Relaxed crystal structures

GeTe (R-3m), relaxed in r2SCAN+rVV10:
{"group": "R-3m", "cell": {"a": 3.908, "c": 31.4}, "sites": [["Ge", "6c", 0, 0, 0.0611], ["Te", "6c", 0, 0, 0.223]]}

Y2HfTe5 (C2/m), relaxed in r2SCAN+rVV10:
{"group": "C2/m", "cell": {"a": 14.613, "b": 4.185, "c": 10.62, "beta": 122.58}, "sites": [["Hf", "2a", 0, 0, 0], ["Y", "4i", 0.5913, 0, 0.3907], ["Te", "2c", 0, 0, 0.5], ["Te", "4i", 0.602, 0, 0.9258], ["Te", "4i", 0.1945, 0, 0.2967]]}

Sc2HfTe5 (C2/m), relaxed in r2SCAN+rVV10:
{"group": "C2/m", "cell": {"a": 14.009, "b": 4.044, "c": 10.141, "beta": 121.07}, "sites": [["Hf", "2a", 0, 0, 0], ["Sc", "4i", 0.5915, 0, 0.3918], ["Te", "2c", 0, 0, 0.5], ["Te", "4i", 0.6027, 0, 0.911], ["Te", "4i", 0.1966, 0, 0.3029]]}

Sc3Te4I (Cm), relaxed in r2SCAN+rVV10:
{"group": "Cm", "cell": {"a": 13.937, "b": 4.095, "c": 10.19, "beta": 120.57}, "sites": [["Sc", "2a", 0.006, 0, 0.995], ["Sc", "2a", 0.5985, 0, 0.4086], ["Sc", "2a", 0.4042, 0, 0.6076], ["Te", "2a", -0.0056, 0, 0.4961], ["Te", "2a", 0.6, 0, 0.9045], ["I", "2a", 0.3986, 0, 0.0964], ["Te", "2a", 0.1935, 0, 0.3074], ["Te", "2a", 0.8018, 0, 0.7013]]}

Y3Te4F (C2/m), relaxed in r2SCAN+rVV10:
{"group": "C2/m", "cell": {"a": 16.37, "b": 4.266, "c": 10.547, "beta": 133}, "sites": [["Y", "2a", 0, 0, 0], ["Y", "4i", 0.1062, 0, 0.7761], ["Te", "4i", 0.4532, 0, 0.7443], ["Te", "4i", 0.2451, 0, 0.1785], ["F", "2c", 0, 0, 0.5]]}

Sc3Te4Cl (C2/m), relaxed in r2SCAN+rVV10:
{"group": "C2/m", "cell": {"a": 15.431, "b": 4.035, "c": 10.558, "beta": 130.09}, "sites": [["Sc", "2a", 0, 0, 0], ["Sc", "4i", 0.1144, 0, 0.8034], ["Te", "4i", 0.4572, 0, 0.7636], ["Te", "4i", 0.2394, 0, 0.1627], ["Cl", "2c", 0, 0, 0.5]]}

La2HfTe5 (C2/m), relaxed in r2SCAN+rVV10:
{"group": "C2/m", "cell": {"a": 13.63, "b": 4.309, "c": 9.557, "beta": 115.24}, "sites": [["Hf", "2a", 0, 0, 0], ["La", "4i", 0.1748, 0, 0.6982], ["Te", "4i", 0.8458, 0, 0.6853], ["Te", "4i", 0.376, 0, 0.0568], ["Te", "2d", 0, 0.5, 0.5]]}
